Relaxed surfaces of BiDy3Cs4S8 (R-3m)

Miller indices refer to the conventional cell with roughly a = 8.2 Å, c = 24.1 Å. A slab's termination, or an adsorbate's site, needn't be the most stable one. Unless it was free, the lattice is the bulk crystal's, which may come from another functional.

A (01-12) slab (2 Bi, 8 Cs, 6 Dy and 16 S atoms), relaxed in r2SCAN with the first 16 atoms held:
32
Lattice="8.2194 0 0 0 9.3513 0 0 0 26.1566" pbc="T T F"
S 0 5.792 11.269
S 4.11 5.783 11.326
Dy 2.055 3.933 11.551
Dy 6.165 3.933 11.551
Cs 2.055 8.609 11.551
Cs 6.165 8.609 11.551
S 0 2.083 11.776
S 4.11 2.074 11.833
S 2.102 4.018 14.324
S 6.118 4.018 14.324
Bi 0 2.127 14.618
Dy 4.11 2.127 14.618
Cs 0 6.802 14.618
Cs 4.11 6.802 14.618
S 2.102 0.236 14.912
S 6.118 0.236 14.912
Cs 0 1.152 8.112
Cs 4.11 1.214 8.179
S 2.014 7.614 8.293
S 6.206 7.614 8.293
Dy 0 5.794 8.698
Bi 4.11 5.904 8.668
S 1.967 3.885 8.807
S 6.253 3.885 8.807
S 4.11 2.127 17.405
Dy 2.059 0.22 17.511
Dy 6.161 0.22 17.511
S 0 2.11 17.532
S 0 7.844 17.9
Cs 2.058 4.914 18.038
Cs 6.161 4.914 18.038
S 4.11 7.864 17.974

A (01-18) slab (4 Bi, 16 Cs, 12 Dy and 32 S atoms), relaxed in r2SCAN with the first 24 atoms held:
64
Lattice="8.2194 0 0 0 20.6214 0 0 0 27.5057" pbc="T T F"
S 0 18.966 11.891
S 4.11 19.007 11.851
Cs 0 3.758 12.362
Cs 4.11 3.758 12.362
Dy 0 14.069 12.362
Bi 4.11 14.069 12.362
S 0 9.172 12.833
S 4.11 9.131 12.873
S 2.008 15.764 13.251
S 6.211 15.764 13.251
Cs 2.055 0.482 13.753
Cs 6.165 0.482 13.753
Dy 2.055 10.793 13.753
Dy 6.165 10.793 13.753
S 2.102 5.822 14.255
S 6.118 5.822 14.255
S 0 12.455 14.632
S 4.11 12.414 14.673
Bi 0 7.517 15.144
Dy 4.11 7.517 15.144
Cs 0 17.827 15.144
Cs 4.11 17.827 15.144
S 4.11 2.62 15.614
S 0 2.578 15.655
Cs 6.283 15.994 7.298
Dy 6.103 3.833 8.621
S 2.113 18.872 8.68
S 6.079 18.885 8.752
S 4.214 5.315 9.147
S 8.056 5.204 9.205
Cs 0.01 10.575 9.705
Bi 0.223 20.424 9.719
Dy 4.087 20.441 9.727
Cs 4.1 10.634 9.753
S 4.136 15.633 10.065
S 8.186 15.638 10.114
S 6.01 1.754 10.223
S 2.117 1.47 10.565
Cs 2.025 6.958 10.933
Dy 2.058 17.198 10.852
Dy 6.137 17.305 10.945
Cs 6.163 7.184 11.046
S 6.22 12.345 11.474
S 2 12.351 11.485
S 2.11 9.241 16.032
S 6.109 9.235 16.02
Cs 2.053 14.402 16.46
Dy 2.028 4.281 16.561
Cs 6.135 14.628 16.573
Dy 6.168 4.388 16.654
S 6.227 20.116 16.94
S 1.9 19.831 17.283
S 4.077 5.948 17.391
S 0.026 5.953 17.44
Dy 8.197 1.145 17.778
Bi 4.332 1.162 17.786
Cs 4.12 11.011 17.801
Cs 8.209 10.952 17.753
S 3.946 16.382 18.3
S 0.104 16.271 18.359
S 1.969 2.701 18.753
S 6.222 2.714 18.826
Dy 1.993 17.753 18.884
Cs 2.173 5.592 20.207

A (0001) slab (2 Bi, 8 Cs, 6 Dy and 16 S atoms), relaxed in r2SCAN with the first 12 atoms held:
32
Lattice="8.2194 0 0 -4.1097 7.1182 0 0 0 32.4955" pbc="T T F"
S 0 0 13.678
S -2.008 3.586 13.699
S 2.008 3.586 13.699
S 0 7.064 13.699
Cs 2.055 1.186 16.248
Cs 6.165 1.186 16.248
Cs 0 4.745 16.248
Cs 4.11 4.745 16.248
S 0 2.427 18.796
S 4.11 2.373 18.818
S -2.008 5.905 18.796
S 2.008 5.905 18.796
Cs 2.058 3.543 8.565
Cs 6.161 3.543 8.565
S 2.01 1.159 10.739
S 6.209 1.159 10.739
S 4.11 4.806 10.724
S 0 4.732 10.761
Bi 4.11 2.326 12.206
Dy 0 2.355 12.246
Dy -2.057 5.949 12.212
Dy 2.057 5.949 12.212
Dy -2.052 3.574 20.265
Dy 2.052 3.574 20.265
Dy 0 7.094 20.304
Bi 4.11 7.066 20.283
S 0 4.729 21.724
S 2.108 1.217 21.766
S 6.111 1.217 21.766
S 4.11 4.703 21.752
Cs 0 2.362 23.923
Cs 4.11 2.407 23.98

A (01-15) slab (3 Bi, 12 Cs, 9 Dy and 24 S atoms), relaxed in r2SCAN with the first 16 atoms held:
48
Lattice="8.2194 0 0 4.1097 14.3414 0 0 0 27.5095" pbc="T T F"
S 2.008 0.729 12.189
S 6.211 0.729 12.189
Bi 4.11 2.564 12.732
Dy 8.219 2.564 12.732
Cs 6.165 9.735 12.732
Cs 10.274 9.735 12.732
S 2.008 4.4 13.275
S 6.211 4.4 13.275
S 4.11 12.193 14.144
S 8.219 12.16 14.192
Cs 4.11 6.791 14.732
Cs 8.219 6.791 14.732
Dy 6.165 13.962 14.732
Dy 10.274 13.962 14.732
S 4.11 1.389 15.32
S 8.219 1.421 15.272
Cs 2.042 3.435 7.52
Cs 6.177 3.435 7.52
S 2.155 6.593 8.269
S 6.064 6.593 8.269
Bi 8.219 8.459 8.933
Dy 4.11 8.344 9.03
S 6.114 10.185 9.335
S 10.325 10.185 9.335
S 4.11 3.725 10.111
S 8.219 3.714 10.166
Cs 4.11 12.821 10.568
Cs 8.219 12.823 10.594
Dy 2.065 5.483 10.755
Dy 6.154 5.483 10.755
S 8.219 7.313 11.301
S 4.11 7.246 11.412
S 6.195 9.212 16.076
S 10.244 9.212 16.076
Dy 8.219 11.014 16.671
Cs 2.097 3.814 16.796
Cs 6.123 3.814 16.796
Bi 4.11 11.035 16.84
S 6.247 12.847 17.323
S 10.192 12.847 17.323
S 4.11 6.312 18.129
S 8.219 6.289 18.174
Dy 6.159 8.085 18.44
Dy 10.28 8.085 18.44
Cs 8.219 0.585 18.59
S 8.219 9.752 19.141
S 4.11 9.754 19.276
Cs 8.219 12.742 20.204
